Relaxed structures from a DFT study of these cases:
- Si in place of one Ru atom in the top plane of the Ru(0001) surface
- Si in place of one Ru atom 2.1 Å below the Ru(0001) surface
- Si in place of one Ru atom 4.2 Å below the Ru(0001) surface

They can include metastable forms, forms that only their symmetry keeps from distorting, and reference structures, such as a clean host or a free molecule. Many lattices were held, and may come from another functional. Learned potentials proposed many of the starting structures, and made any amorphous part.

A slab (53 Ru and 1 Si atoms), relaxed in rev-vdW-DF2 with the first 18 atoms held:
54
Lattice="8.127 0 0 -4.0635 7.0382 0 0 0 24.2" pbc="T T F"
Ru 0 1.564 5.5
Ru 2.709 1.564 5.5
Ru 5.418 1.564 5.5
Ru -1.355 3.91 5.5
Ru 1.354 3.91 5.5
Ru 4.064 3.91 5.5
Ru -2.709 6.256 5.5
Ru 0 6.256 5.5
Ru 2.709 6.256 5.5
Ru 1.355 0.782 7.637
Ru 4.064 0.782 7.637
Ru 6.772 0.782 7.637
Ru 0 3.128 7.637
Ru 2.709 3.128 7.637
Ru 5.418 3.128 7.637
Ru -1.355 5.474 7.637
Ru 1.355 5.474 7.637
Ru 4.064 5.474 7.637
Ru -0.001 1.565 9.762
Ru 2.71 1.565 9.762
Ru 5.418 1.565 9.755
Ru -1.355 3.91 9.755
Ru 1.354 3.91 9.756
Ru 4.064 3.91 9.755
Ru -2.709 6.255 9.762
Ru -0.001 6.257 9.756
Ru 2.709 6.257 9.756
Ru 1.354 0.782 11.926
Ru 4.059 0.777 11.914
Ru 6.777 0.777 11.914
Ru 0.007 3.127 11.913
Ru 2.702 3.127 11.913
Ru 5.418 3.128 11.929
Ru -1.352 5.481 11.913
Ru 1.355 5.474 11.94
Ru 4.061 5.481 11.913
Ru 5.418 1.565 14.024
Ru -1.355 3.909 14.024
Ru 4.064 3.91 14.025
Ru 0.005 1.561 14.067
Ru 2.704 1.561 14.067
Ru 1.355 3.905 14.07
Ru -2.709 6.262 14.066
Ru -0.003 6.258 14.07
Ru 2.713 6.258 14.07
Ru 4.047 0.749 16.128
Ru 6.79 0.749 16.128
Ru 1.355 0.782 16.145
Ru 0.038 3.13 16.128
Ru 2.672 3.13 16.129
Si 5.419 3.128 16.079
Ru -1.334 5.505 16.128
Ru 1.355 5.474 16.118
Ru 4.044 5.505 16.129

A slab (53 Ru and 1 Si atoms), relaxed in rev-vdW-DF2 with the first 18 atoms held:
54
Lattice="8.127 0 0 -4.0635 7.0382 0 0 0 24.2" pbc="T T F"
Ru 0 1.564 5.5
Ru 2.709 1.564 5.5
Ru 5.418 1.564 5.5
Ru -1.355 3.91 5.5
Ru 1.354 3.91 5.5
Ru 4.064 3.91 5.5
Ru -2.709 6.256 5.5
Ru 0 6.256 5.5
Ru 2.709 6.256 5.5
Ru 1.355 0.782 7.637
Ru 4.064 0.782 7.637
Ru 6.772 0.782 7.637
Ru 0 3.128 7.637
Ru 2.709 3.128 7.637
Ru 5.418 3.128 7.637
Ru -1.355 5.474 7.637
Ru 1.355 5.474 7.637
Ru 4.064 5.474 7.637
Ru -0.002 1.564 9.749
Ru 2.711 1.564 9.749
Ru -1.355 3.908 9.749
Ru 4.065 3.908 9.749
Ru -2.709 6.256 9.745
Ru 0.001 6.258 9.749
Ru 2.709 6.258 9.75
Ru 5.418 1.564 9.787
Ru 1.355 3.911 9.756
Ru 1.355 0.776 11.914
Ru 4.068 0.784 11.933
Ru 6.768 0.784 11.932
Ru 0.003 3.129 11.905
Ru 2.707 3.129 11.905
Ru 5.418 3.123 11.932
Ru -1.359 5.476 11.914
Ru 1.355 5.471 11.905
Ru 4.068 5.476 11.914
Si 5.419 1.563 14.04
Ru 0.032 1.576 14.051
Ru 2.678 1.576 14.051
Ru -1.327 3.93 14.051
Ru 1.355 3.909 14.056
Ru 4.038 3.93 14.051
Ru -0.004 6.222 14.051
Ru 2.715 6.222 14.051
Ru -2.708 6.255 14.057
Ru 1.354 0.797 16.115
Ru 4.075 0.787 16.062
Ru 6.762 0.787 16.062
Ru 0.017 3.137 16.112
Ru 2.693 3.137 16.112
Ru 5.419 3.115 16.062
Ru -1.34 5.465 16.115
Ru 1.355 5.454 16.112
Ru 4.051 5.465 16.115

A slab (53 Ru and 1 Si atoms), relaxed in rev-vdW-DF2 with the first 18 atoms held:
54
Lattice="8.127 0 0 -4.0635 7.0382 0 0 0 24.2" pbc="T T F"
Ru 0 1.564 5.5
Ru 2.709 1.564 5.5
Ru 5.418 1.564 5.5
Ru -1.355 3.91 5.5
Ru 1.354 3.91 5.5
Ru 4.064 3.91 5.5
Ru -2.709 6.256 5.5
Ru 0 6.256 5.5
Ru 2.709 6.256 5.5
Ru 1.355 0.782 7.637
Ru 4.064 0.782 7.637
Ru 6.772 0.782 7.637
Ru 0 3.128 7.637
Ru 2.709 3.128 7.637
Ru 5.418 3.128 7.637
Ru -1.355 5.474 7.637
Ru 1.355 5.474 7.637
Ru 4.064 5.474 7.637
Ru 0.002 1.564 9.744
Ru 5.417 1.564 9.744
Ru 2.709 6.254 9.744
Ru 2.71 1.574 9.755
Ru -1.354 3.912 9.757
Ru 1.364 3.904 9.756
Ru 4.055 3.904 9.755
Ru -2.707 6.255 9.758
Ru -0.001 6.255 9.758
Ru 1.33 0.763 11.921
Ru 4.09 0.764 11.921
Ru 6.773 0.781 11.913
Ru -0.027 3.114 11.921
Si 2.71 3.127 11.894
Ru 5.447 3.114 11.921
Ru -1.354 5.473 11.926
Ru 1.353 5.504 11.921
Ru 4.067 5.504 11.921
Ru -0.008 1.557 14.064
Ru 2.71 1.586 14.054
Ru 5.429 1.557 14.064
Ru -1.353 3.913 14.061
Ru 1.375 3.898 14.055
Ru 4.045 3.897 14.054
Ru -2.704 6.253 14.061
Ru -0.002 6.253 14.061
Ru 2.711 6.266 14.064
Ru 1.363 0.778 16.112
Ru 4.058 0.778 16.113
Ru 6.773 0.781 16.124
Ru 0.003 3.134 16.113
Ru 2.711 3.127 16.106
Ru 5.418 3.135 16.113
Ru -1.353 5.473 16.109
Ru 1.35 5.468 16.113
Ru 4.07 5.468 16.112
